Relaxed structures from a DFT study of an O vacancy holding one H in amorphous InGaZnO4

They can include metastable forms and reference structures, such as a clean host or a free molecule. Learned potentials proposed many of the starting structures, and made any amorphous part.

A periodic cell (Ga24HIn24O95Zn24, charge +1), relaxed in r2SCAN:
168
Lattice="12.8387 0 0 0 12.8387 0 0 0 12.8387" pbc="T T T"
In 12.497 12.667 0.139
O 2.437 6.051 0.157
O 12.534 9.354 0.177
Zn 3.604 10.412 0.194
H 9.806 9.797 0.257
In 6.547 12.321 0.369
Zn 11.302 2.833 0.549
O 6.654 3.734 0.454
O 9.882 6.681 0.481
O 7.218 10.037 0.487
In 8.498 8.248 0.605
In 0.837 7.684 0.689
In 1.565 2.369 0.84
Zn 9.301 11.507 0.845
Ga 5.185 2.743 0.903
O 2.803 8.558 0.94
O 4.98 6.2 1.05
O 5.365 0.978 1.238
O 12.481 1.577 1.534
Zn 8.391 3.583 1.456
O 4.827 11.147 1.505
O 11.036 11.906 1.542
Ga 3.431 5.222 1.605
O 0.954 11.603 1.594
Zn 12.279 10.337 1.945
O 10.432 4.046 2.046
Zn 10.892 6.001 2.001
O 1.911 4.025 2.101
O 7.862 12.162 2.083
O 12.763 6.665 2.291
Zn 4.157 12.734 2.337
O 2.55 1.18 2.38
O 4.567 3.69 2.458
In 6.38 10.009 2.507
O 7.752 8.301 2.562
Zn 6.087 6.779 2.665
O 7.531 2.362 2.839
O 7.602 5.306 2.797
Ga 3.163 8.184 2.783
Zn 11.597 0.424 2.928
O 2.87 6.342 3.041
O 4.956 8.471 3.115
Ga 1.556 12.527 3.054
Ga 8.235 0.722 3.243
O 1.712 9.067 3.465
O 11.44 9.433 3.482
O 10.061 1.4 3.618
In 2.981 2.815 3.635
In 0.787 5.214 3.595
O 10.141 6.723 3.622
Zn 9.458 8.51 3.624
Ga 10.591 3.208 3.68
In 6.315 3.864 3.673
Zn 12.831 8.113 3.801
O 3.101 11.952 3.987
O 0.198 0.076 4.177
Ga 8.763 5.722 4.19
O 12.304 3.628 4.251
O 5.394 5.76 4.325
O 6.144 10.557 4.483
O 9.311 4.012 4.78
O 2.339 4.381 4.825
O 4.316 1.944 4.936
Ga 3.585 5.797 4.91
Zn 2.232 10.252 4.884
O 8.201 12.7 4.853
O 0.123 6.661 5.026
Zn 5.077 8.985 5.125
O 9.105 9.474 5.208
Zn 4.13 0.041 5.434
O 3.479 7.541 5.439
In 11.065 10.059 5.54
Zn 9.782 0.671 5.707
O 6.663 3.768 5.745
Ga 7.102 11.503 5.701
O 8.175 6.4 5.81
O 0.601 10.393 5.985
O 10.917 12.047 5.996
O 3.69 10.038 6.207
In 12.529 3.191 6.278
Ga 8.403 3.318 6.254
In 0.081 12.431 6.275
In 6.144 6.116 6.402
O 5.825 12.725 6.444
O 10.673 2.349 6.485
In 4.748 3.095 6.618
O 6.177 8.24 6.573
Zn 8.119 8.621 6.584
O 4.208 5.112 6.676
O 0.658 1.491 6.825
Ga 12.714 6.541 6.794
O 8.368 1.574 6.999
O 2.797 12.687 6.976
O 0.622 4.789 7.149
O 11.533 8.89 7.203
In 3.079 8.151 7.328
O 7.546 10.615 7.325
Zn 9.305 6.037 7.402
Ga 6.765 0.904 7.673
O 1.01 7.711 7.687
Ga 3.34 11.107 7.675
O 3.074 2.744 7.845
O 8.705 4.22 7.849
O 11.212 5.998 7.769
Ga 2.08 1.242 7.948
Ga 0.3 9.718 7.887
O 5.946 2.461 8.175
Zn 5.997 9.608 8.224
In 2.298 4.583 8.346
O 8.875 7.744 8.275
O 12.639 11.525 8.281
In 9.98 2.216 8.458
O 2.174 9.885 8.481
O 6.23 5.906 8.575
O 2.966 6.442 8.824
O 4.576 8.423 8.875
Zn 10.623 8.623 8.903
O 4.627 11.085 8.956
O 11.887 3.116 9.107
Ga 11.762 4.966 9.201
O 7.102 0.058 9.269
In 6.983 3.939 9.302
In 8.31 11.244 9.262
O 10.114 0.287 9.393
Ga 4.733 6.638 9.369
O 1.392 0.729 9.569
Ga 1.117 7.502 9.625
Ga 11.42 11.808 9.584
O 0.565 5.705 9.722
O 12.695 8.915 9.743
O 10.133 10.43 9.692
O 7.18 9.522 9.993
O 8.67 2.667 10.055
In 8.047 7.431 10.149
Zn 5.365 12.542 10.061
Zn 3.553 9.709 10.153
O 2.207 3.595 10.354
O 3.992 0.989 10.638
In 0.202 2.145 10.644
O 10.646 5.208 10.643
O 5.375 3.815 10.679
O 7.769 5.364 10.807
Ga 3.867 2.848 10.934
O 10.086 8.045 10.873
Ga 2.455 0.013 10.965
O 2.103 8.153 11.079
O 4.576 6.407 11.154
Zn 9.192 4.143 11.332
Zn 0.786 9.927 11.299
O 12.119 11.354 11.287
In 9.39 1.165 11.351
O 2.493 11.06 11.421
In 1.227 5.06 11.645
O 5.683 11.443 11.587
O 11.457 1.244 11.711
Ga 6.312 9.619 11.691
Zn 10.914 9.727 11.677
Ga 10.887 6.644 11.769
O 4.533 9.093 11.842
O 7.081 7.697 12.01
O 1.394 0.876 12.194
In 6.092 5.409 12.169
O 12.634 6.521 12.191
O 8.46 12.403 12.16
Ga 3.579 7.503 12.273
O 0.174 3.45 12.369
O 9.433 2.856 12.747
O 3.579 3.053 12.801

A periodic cell (Ga24HIn24O95Zn24, charge +1), relaxed in HSE06:
168
Lattice="12.8387 0 0 0 12.8387 0 0 0 12.8387" pbc="T T T"
O 2.451 6.043 0.126
O 12.559 9.35 0.188
Zn 3.609 10.401 0.178
In 12.494 12.672 0.158
H 9.803 9.805 0.284
O 6.642 3.707 0.444
In 6.548 12.319 0.383
O 9.906 6.73 0.485
O 7.212 10.064 0.501
Zn 11.303 2.837 0.557
In 8.514 8.285 0.609
In 0.841 7.674 0.695
In 1.565 2.365 0.843
Ga 5.183 2.72 0.916
O 2.799 8.534 0.921
Zn 9.293 11.573 0.883
O 4.997 6.158 1.033
O 5.364 0.961 1.252
Zn 8.386 3.567 1.447
O 12.488 1.582 1.541
O 4.813 11.134 1.504
Ga 3.434 5.222 1.591
O 0.941 11.629 1.619
O 11.044 11.907 1.554
Zn 10.883 6.003 2.007
Zn 12.285 10.339 1.958
O 1.925 4.024 2.085
O 10.439 4.043 2.058
O 7.845 12.178 2.108
O 12.777 6.652 2.288
Zn 4.148 12.718 2.343
O 2.546 1.195 2.389
O 4.579 3.677 2.462
O 7.761 8.313 2.546
In 6.366 9.999 2.499
Zn 6.092 6.769 2.645
O 7.53 2.366 2.847
O 7.618 5.296 2.803
Ga 3.169 8.178 2.765
Zn 11.6 0.434 2.936
O 2.882 6.341 3.02
O 4.957 8.465 3.096
Ga 1.547 12.557 3.069
Ga 8.227 0.731 3.261
O 1.729 9.058 3.462
O 11.465 9.425 3.507
O 10.059 1.405 3.626
In 2.998 2.824 3.626
In 0.793 5.201 3.583
O 10.137 6.713 3.63
Zn 9.458 8.499 3.631
Ga 10.591 3.209 3.688
In 6.322 3.875 3.662
Zn 0.014 8.095 3.812
O 3.089 11.973 3.994
O 0.195 0.097 4.195
O 12.307 3.626 4.25
Ga 8.771 5.705 4.2
O 5.405 5.765 4.303
O 6.155 10.538 4.469
O 9.322 4.003 4.8
O 2.345 4.388 4.792
Ga 3.597 5.798 4.889
Zn 2.23 10.258 4.88
O 8.197 12.704 4.864
O 4.28 1.957 4.964
O 0.134 6.628 5.026
Zn 5.074 8.973 5.121
O 9.126 9.448 5.221
O 3.475 7.533 5.433
Zn 4.109 0.063 5.46
In 11.062 10.062 5.541
Zn 9.786 0.673 5.714
O 6.653 3.755 5.72
Ga 7.085 11.503 5.686
O 8.174 6.376 5.816
O 0.611 10.422 5.997
O 10.917 12.04 5.987
O 3.685 10.023 6.207
In 12.551 3.156 6.252
Ga 8.378 3.328 6.256
In 0.061 12.437 6.285
In 6.143 6.105 6.383
O 5.833 12.735 6.43
O 10.714 2.324 6.512
In 4.737 3.108 6.623
O 4.23 5.111 6.626
O 6.179 8.216 6.56
Zn 8.114 8.607 6.582
O 0.687 1.476 6.819
Ga 12.746 6.48 6.791
O 8.379 1.589 6.995
O 2.833 12.688 7.026
O 0.625 4.737 7.157
O 11.534 8.945 7.219
In 3.057 8.124 7.314
O 7.522 10.596 7.298
Zn 9.314 6.035 7.409
Ga 6.775 0.912 7.655
O 1.001 7.683 7.685
Ga 3.336 11.081 7.674
O 8.704 4.216 7.848
O 11.229 5.984 7.759
O 3.075 2.75 7.864
Ga 0.294 9.746 7.891
Ga 2.089 1.241 7.965
O 5.961 2.47 8.148
Zn 5.973 9.573 8.208
O 8.876 7.734 8.298
O 12.633 11.548 8.299
In 2.263 4.554 8.393
In 9.981 2.239 8.458
O 6.204 5.858 8.54
O 2.163 9.864 8.463
O 2.97 6.397 8.797
O 4.55 8.387 8.841
Zn 10.615 8.66 8.902
O 4.618 11.052 8.956
O 7.096 0.036 9.235
O 11.865 3.133 9.166
Ga 11.752 4.977 9.214
In 8.265 11.21 9.213
In 6.975 3.941 9.293
Ga 4.728 6.608 9.341
O 10.151 0.35 9.42
O 1.383 0.76 9.586
Ga 1.101 7.507 9.613
Ga 11.4 11.827 9.589
O 0.56 5.707 9.73
O 12.702 8.928 9.744
O 10.097 10.473 9.662
O 8.662 2.684 10.049
O 7.161 9.517 9.973
Zn 3.547 9.681 10.14
Zn 5.361 12.516 10.054
In 8.073 7.452 10.176
O 2.21 3.598 10.377
O 3.982 0.976 10.63
O 10.625 5.265 10.636
In 0.174 2.135 10.667
O 5.365 3.799 10.667
O 7.735 5.388 10.805
Ga 3.862 2.829 10.941
O 10.105 8.082 10.88
Ga 2.44 0.018 10.971
O 2.123 8.148 11.038
O 4.612 6.426 11.135
Zn 9.182 4.172 11.308
Zn 0.782 9.937 11.297
O 12.093 11.361 11.297
In 9.395 1.196 11.35
O 2.484 11.065 11.415
In 1.219 5.057 11.647
O 5.712 11.447 11.59
Ga 6.321 9.622 11.695
Zn 10.922 9.745 11.703
O 11.452 1.248 11.753
Ga 10.899 6.678 11.776
O 4.538 9.092 11.831
O 7.123 7.757 12.008
In 6.059 5.353 12.149
O 1.385 0.872 12.206
O 12.647 6.529 12.187
Ga 3.572 7.501 12.235
O 8.455 12.489 12.22
O 0.185 3.449 12.372
O 9.442 2.897 12.728
O 3.587 3.023 12.804

A periodic cell (Ga24HIn24O95Zn24, net moment 1 μB), relaxed in r2SCAN:
168
Lattice="12.8387 0 0 0 12.8387 0 0 0 12.8387" pbc="T T T"
O 2.484 6.069 0.11
In 12.679 12.601 0.092
O 6.678 3.742 0.391
O 9.807 6.53 0.444
Zn 3.114 10.571 0.434
In 6.574 12.221 0.37
O 7.146 10.011 0.538
Zn 11.346 2.796 0.609
In 8.418 8.098 0.765
In 1.613 2.39 0.851
Ga 5.233 2.755 0.908
In 0.474 8.089 0.878
O 2.59 8.591 0.941
Zn 9.352 11.365 0.95
O 5.43 0.972 1.137
O 4.979 6.12 1.14
O 1.497 11.607 1.25
O 4.785 11.182 1.407
O 12.589 1.519 1.535
Zn 8.373 3.62 1.506
O 11.23 11.869 1.468
Ga 3.391 5.219 1.571
O 9.69 9.525 1.583
Zn 11.591 10.002 1.943
O 7.985 12.352 1.932
Zn 10.845 6.003 2.022
O 1.927 4.018 2.112
O 10.472 4.034 2.073
O 12.693 6.645 2.328
Zn 4.235 12.791 2.292
O 2.618 1.182 2.391
O 4.591 3.619 2.484
In 6.147 9.879 2.474
O 7.397 8.118 2.607
Zn 5.988 6.722 2.73
O 7.591 5.204 2.814
Ga 2.99 8.125 2.771
Zn 11.652 0.405 2.898
O 7.545 2.37 2.896
Ga 1.686 12.401 2.902
O 2.802 6.293 3.056
Ga 8.285 0.745 3.243
O 4.728 8.469 3.177
O 9.985 6.862 3.52
Zn 9.316 8.694 3.451
O 1.64 9.067 3.526
O 10.128 1.401 3.624
In 0.786 5.218 3.579
In 2.996 2.8 3.667
Ga 10.613 3.224 3.715
In 6.286 3.821 3.733
O 11.421 9.438 3.772
Zn 12.791 8.137 3.965
O 3.18 11.899 3.962
O 0.29 12.684 4.002
Ga 8.725 5.771 4.169
O 12.335 3.615 4.268
O 5.333 5.715 4.368
O 6.012 10.592 4.417
O 9.352 4.076 4.798
O 8.244 12.637 4.809
O 2.302 4.341 4.857
Zn 2.29 10.243 4.885
O 4.362 1.935 4.953
Ga 3.536 5.76 4.975
O 0.077 6.599 5.074
Zn 4.991 8.969 5.128
O 8.814 9.569 5.098
Zn 4.213 12.835 5.397
O 3.308 7.476 5.512
In 10.724 10.164 5.588
Ga 7.13 11.393 5.633
Zn 9.765 0.734 5.717
O 6.684 3.788 5.802
O 8.153 6.395 5.816
O 10.958 12.148 5.883
O 0.706 10.388 6.012
In 0.14 12.395 6.126
In 12.562 3.228 6.301
Ga 8.448 3.368 6.264
O 3.651 9.991 6.321
In 6.128 6.058 6.433
O 5.898 12.723 6.396
O 10.687 2.436 6.512
O 6.036 8.146 6.524
Zn 7.952 8.622 6.548
O 0.697 1.477 6.666
In 4.793 3.02 6.672
O 4.206 5.032 6.731
Ga 12.766 6.491 6.845
O 2.824 12.695 6.931
O 8.41 1.605 6.971
O 0.676 4.786 7.24
O 11.382 9.013 7.172
O 7.445 10.526 7.264
Zn 9.318 6.065 7.376
In 3.059 8.157 7.401
Ga 6.855 0.837 7.648
O 0.938 7.793 7.741
Ga 0.208 9.748 7.744
Ga 3.271 11.132 7.725
O 11.221 6.011 7.791
Ga 2.056 1.245 7.868
O 3.095 2.716 7.878
O 8.721 4.244 7.886
O 6.02 2.403 8.212
O 8.767 7.739 8.226
Zn 6.006 9.714 8.245
O 12.569 11.556 8.191
In 2.402 4.588 8.379
In 9.98 2.311 8.489
O 6.259 5.97 8.634
O 2.035 10.025 8.601
O 3.009 6.47 8.817
Zn 10.355 8.761 8.779
O 4.582 8.523 8.906
O 4.591 11.194 8.98
O 11.921 3.161 9.118
Ga 11.761 5 9.243
O 7.163 0.055 9.265
In 6.988 3.938 9.347
Ga 4.75 6.715 9.409
O 10.241 0.473 9.463
O 1.401 0.794 9.518
Ga 11.396 11.914 9.512
Ga 0.969 7.596 9.692
O 12.541 8.995 9.732
O 0.526 5.8 9.787
O 10.08 10.543 9.751
Zn 5.381 12.673 10.021
O 8.68 2.691 10.127
In 7.98 7.362 10.143
O 7.121 9.377 10.087
In 8.126 11.283 10.112
Zn 3.748 9.82 10.25
O 2.166 3.677 10.393
Zn 1.07 10.344 10.466
O 4.074 1.123 10.645
O 5.29 3.994 10.618
In 0.223 2.222 10.671
O 10.716 5.168 10.749
O 7.768 5.344 10.845
O 9.987 8.011 10.788
Ga 2.527 0.173 10.899
O 2.105 8.325 10.946
Ga 3.84 2.973 10.964
O 12.37 11.45 11.106
O 4.599 6.618 11.204
Zn 11.21 9.638 11.224
O 2.618 11.235 11.313
In 9.498 1.189 11.417
Zn 9.19 4.158 11.434
O 6.117 11.445 11.364
In 1.107 5.203 11.74
O 11.548 1.269 11.811
Ga 10.836 6.696 11.774
Ga 6.244 9.458 11.813
O 4.431 9.242 12.022
O 8.697 12.217 12.036
O 1.458 1.007 12.127
O 7.044 7.621 12.102
In 6.045 5.48 12.209
O 12.621 6.852 12.176
Ga 3.386 7.628 12.227
O 0.166 3.527 12.431
O 9.447 2.825 12.82
O 3.615 3.11 12.831
H 11.749 9.398 12.764

A periodic cell (Ga24HIn24O95Zn24, net moment 1 μB), relaxed in HSE06:
168
Lattice="12.8387 0 0 0 12.8387 0 0 0 12.8387" pbc="T T T"
O 2.526 6.037 0.07
In 12.674 12.617 0.097
O 6.672 3.736 0.392
O 9.834 6.579 0.448
Zn 3.092 10.561 0.426
In 6.559 12.222 0.402
Zn 11.354 2.815 0.604
O 7.13 10.03 0.557
In 1.613 2.394 0.85
In 8.427 8.119 0.777
Ga 5.232 2.746 0.906
In 0.467 8.089 0.89
O 2.577 8.565 0.928
Zn 9.355 11.392 0.957
O 4.992 6.093 1.123
O 5.424 0.967 1.151
O 1.486 11.627 1.259
O 4.766 11.176 1.409
O 12.594 1.531 1.531
Zn 8.371 3.604 1.502
O 11.237 11.881 1.467
Ga 3.396 5.216 1.561
O 9.679 9.546 1.598
O 7.995 12.392 1.918
Zn 10.841 6 2.03
Zn 11.573 10.025 1.982
O 1.938 4.017 2.099
O 10.48 4.026 2.086
O 12.702 6.63 2.33
Zn 4.214 12.784 2.293
O 2.603 1.193 2.397
O 4.6 3.606 2.483
In 6.121 9.862 2.465
O 7.387 8.119 2.59
Zn 5.993 6.711 2.715
O 7.606 5.194 2.826
Ga 2.983 8.116 2.762
Zn 11.655 0.422 2.891
O 7.548 2.37 2.904
Ga 1.67 12.42 2.91
O 2.804 6.287 3.034
O 4.717 8.462 3.163
Ga 8.286 0.75 3.254
O 9.977 6.845 3.527
Zn 9.308 8.675 3.457
O 1.647 9.059 3.528
O 10.13 1.402 3.638
In 0.791 5.213 3.576
In 3.006 2.807 3.653
Ga 10.616 3.222 3.726
In 6.292 3.825 3.716
O 11.431 9.43 3.801
Zn 12.802 8.124 3.973
O 3.16 11.916 3.967
O 0.275 12.687 4.013
Ga 8.734 5.749 4.186
O 12.337 3.617 4.275
O 5.332 5.703 4.343
O 6.014 10.578 4.397
O 9.361 4.057 4.817
O 2.299 4.34 4.826
O 8.241 12.626 4.805
Zn 2.285 10.248 4.886
O 4.33 1.942 4.964
Ga 3.541 5.75 4.957
O 0.086 6.582 5.083
Zn 4.99 8.956 5.121
O 8.827 9.526 5.11
Zn 4.188 0.018 5.418
O 3.292 7.456 5.497
In 10.706 10.15 5.595
Ga 7.097 11.402 5.621
Zn 9.768 0.723 5.721
O 6.673 3.771 5.776
O 8.153 6.355 5.827
O 10.943 12.12 5.923
O 0.72 10.418 6.033
In 0.112 12.396 6.133
In 12.584 3.201 6.287
Ga 8.42 3.371 6.265
O 3.642 9.966 6.325
In 6.122 6.028 6.409
O 5.902 12.741 6.383
O 10.732 2.401 6.537
O 6.021 8.094 6.489
Zn 7.912 8.612 6.547
O 0.72 1.455 6.663
In 4.788 3.017 6.668
O 4.207 5.011 6.683
Ga 12.785 6.468 6.852
O 8.419 1.612 6.963
O 2.866 12.692 6.979
O 0.673 4.755 7.249
O 11.381 9.043 7.19
O 7.399 10.502 7.225
Zn 9.316 6.065 7.396
In 3.074 8.118 7.384
Ga 6.865 0.843 7.641
O 0.947 7.787 7.742
Ga 0.209 9.754 7.742
Ga 3.277 11.105 7.729
O 11.233 6.012 7.794
Ga 2.066 1.238 7.88
O 3.095 2.714 7.875
O 8.727 4.231 7.882
O 6.035 2.414 8.187
O 12.578 11.56 8.225
O 8.748 7.733 8.253
Zn 5.998 9.742 8.287
In 2.395 4.569 8.383
In 9.985 2.333 8.484
O 6.228 5.898 8.586
O 2.029 10.025 8.603
O 3.039 6.431 8.778
Zn 10.325 8.791 8.773
O 4.585 8.494 8.877
O 4.577 11.156 9.004
O 7.145 0.023 9.239
O 11.907 3.179 9.161
In 6.982 3.943 9.339
Ga 11.768 5.015 9.254
Ga 4.765 6.691 9.383
O 10.245 0.51 9.47
O 1.403 0.817 9.532
Ga 11.364 11.93 9.506
Ga 0.97 7.62 9.693
O 12.563 9.021 9.743
O 0.53 5.822 9.792
O 10.055 10.567 9.751
Zn 5.37 12.646 10.025
O 8.678 2.704 10.118
O 7.128 9.404 10.107
In 8.013 7.401 10.189
Zn 3.688 9.754 10.242
In 8.12 11.312 10.165
O 2.18 3.685 10.39
Zn 1.03 10.458 10.387
O 4.07 1.118 10.641
O 5.306 3.969 10.632
In 0.217 2.227 10.681
O 10.718 5.209 10.75
O 7.754 5.374 10.831
O 10.009 8.03 10.789
Ga 2.524 0.185 10.913
O 2.165 8.285 10.908
Ga 3.844 2.967 10.966
O 12.331 11.487 11.111
O 4.652 6.63 11.183
Zn 11.224 9.661 11.22
O 2.588 11.243 11.304
In 9.51 1.221 11.417
Zn 9.192 4.183 11.401
O 6.139 11.468 11.392
In 1.119 5.209 11.727
O 11.549 1.29 11.824
Ga 10.86 6.724 11.782
Ga 6.24 9.473 11.826
O 4.432 9.238 12.02
O 8.716 12.255 12.034
O 1.451 1.016 12.134
O 7.074 7.654 12.114
In 6.045 5.457 12.196
O 12.646 6.86 12.181
Ga 3.407 7.607 12.21
O 0.186 3.54 12.421
O 9.456 2.859 12.8
O 3.619 3.083 12.828
H 11.754 9.387 12.774

A periodic cell (Ga24HIn24O95Zn24, charge -1), relaxed in r2SCAN:
168
Lattice="12.8387 0 0 0 12.8387 0 0 0 12.8387" pbc="T T T"
O 2.579 5.99 0.056
In 12.678 12.577 0.112
O 6.689 3.724 0.377
O 9.889 6.615 0.432
Zn 3.126 10.534 0.439
In 6.622 12.217 0.356
O 7.156 10.014 0.544
Zn 11.361 2.793 0.622
In 8.476 8.164 0.795
Zn 9.41 11.3 0.841
In 1.628 2.369 0.861
Ga 5.252 2.733 0.903
In 0.357 8.3 0.869
O 2.575 8.549 0.921
O 5.46 0.953 1.133
O 5.009 6.102 1.146
O 1.554 11.634 1.252
O 4.797 11.168 1.409
Zn 8.384 3.61 1.506
O 11.243 11.863 1.492
O 12.607 1.513 1.552
Ga 3.42 5.198 1.57
O 9.637 9.544 1.813
O 8.073 12.353 1.876
Zn 10.898 6.043 2.019
Zn 11.57 9.966 1.988
O 1.948 4.007 2.11
O 10.512 4.057 2.069
O 12.749 6.663 2.305
Zn 4.238 12.778 2.264
O 2.641 1.176 2.408
O 4.609 3.598 2.48
In 6.147 9.862 2.473
O 7.384 8.095 2.613
Zn 5.993 6.722 2.728
Ga 2.98 8.108 2.731
O 7.626 5.167 2.789
Zn 11.663 0.382 2.898
O 7.565 2.345 2.888
Ga 1.705 12.393 2.919
O 2.831 6.276 3.051
Ga 8.323 0.717 3.212
O 4.71 8.471 3.177
O 10.003 6.854 3.529
Zn 9.29 8.675 3.549
O 1.663 9.056 3.532
O 10.155 1.399 3.628
In 0.807 5.242 3.568
In 3.002 2.804 3.673
Ga 10.648 3.221 3.697
In 6.307 3.806 3.719
O 11.463 9.455 3.861
Zn 12.811 8.138 3.97
O 3.191 11.884 3.98
O 0.308 12.693 4.016
Ga 8.75 5.741 4.147
O 12.367 3.617 4.253
O 5.356 5.707 4.34
O 6.021 10.574 4.42
O 9.382 4.055 4.785
O 8.269 12.618 4.791
O 2.305 4.346 4.858
Zn 2.324 10.214 4.889
O 4.35 1.93 4.967
Ga 3.559 5.756 4.973
O 0.092 6.603 5.1
Zn 4.976 8.947 5.128
O 8.805 9.589 5.171
Zn 4.223 12.828 5.397
O 3.295 7.46 5.533
In 10.727 10.173 5.631
Ga 7.144 11.382 5.625
Zn 9.781 0.734 5.7
O 6.704 3.755 5.78
O 8.17 6.354 5.791
O 0.757 10.4 6.033
O 10.972 12.154 5.951
In 0.164 12.395 6.131
Ga 8.464 3.356 6.246
In 12.593 3.228 6.279
In 6.155 6.042 6.414
O 3.657 9.961 6.35
O 5.918 12.735 6.37
O 10.719 2.433 6.503
O 6.036 8.121 6.504
Zn 7.923 8.643 6.597
O 0.724 1.478 6.668
In 4.794 3.022 6.674
O 4.261 5.026 6.685
Ga 12.77 6.514 6.873
O 8.431 1.596 6.964
O 2.85 12.697 6.951
O 11.435 8.989 7.176
O 0.662 4.789 7.255
O 7.402 10.542 7.284
Zn 9.323 6.057 7.361
In 3.049 8.111 7.438
Ga 6.864 0.84 7.635
Ga 0.244 9.748 7.744
Ga 3.261 11.117 7.733
O 11.223 6.031 7.829
O 0.929 7.786 7.838
Ga 2.074 1.246 7.882
O 3.094 2.733 7.89
O 8.744 4.231 7.869
O 6.034 2.41 8.202
O 8.744 7.728 8.19
O 12.607 11.553 8.207
Zn 5.974 9.727 8.265
In 10 2.326 8.473
In 2.343 4.568 8.454
O 6.309 5.955 8.626
O 2.024 10.029 8.624
Zn 10.369 8.708 8.744
O 3.092 6.397 8.782
O 4.589 8.499 8.905
O 4.57 11.171 9
O 11.945 3.153 9.12
O 7.145 0.06 9.253
In 7 3.934 9.35
Ga 11.783 4.987 9.252
Ga 4.793 6.686 9.402
O 10.279 0.514 9.466
O 1.406 0.788 9.525
Ga 11.374 11.913 9.47
O 10.027 10.572 9.561
O 0.565 5.775 9.791
Ga 0.856 7.615 9.83
O 12.494 9.039 9.843
Zn 5.375 12.648 10.025
O 8.7 2.713 10.117
In 7.987 7.357 10.133
O 7.121 9.363 10.086
In 8.11 11.283 10.091
Zn 3.704 9.765 10.259
O 2.153 3.639 10.43
Zn 1.019 10.41 10.456
O 4.076 1.111 10.642
O 5.288 3.995 10.613
O 10.031 7.91 10.627
In 0.226 2.213 10.691
O 10.804 5.12 10.809
O 7.79 5.338 10.848
Ga 2.531 0.162 10.909
O 2.178 8.292 10.902
Ga 3.848 2.961 10.972
O 12.302 11.451 11.116
O 4.683 6.654 11.203
Zn 11.002 9.738 11.194
O 2.591 11.221 11.314
In 9.508 1.214 11.412
Zn 9.22 4.171 11.436
O 6.106 11.421 11.364
Ga 10.883 6.716 11.74
O 11.55 1.28 11.845
In 1.085 5.215 11.787
Ga 6.253 9.444 11.819
O 4.438 9.232 12.039
O 8.627 12.289 11.981
O 1.452 0.991 12.132
O 12.685 6.966 12.078
O 7.114 7.63 12.125
In 6.079 5.485 12.223
Ga 3.399 7.602 12.227
H 10.049 10.036 12.417
O 0.177 3.525 12.46
O 9.459 2.843 12.828
O 3.631 3.06 12.836
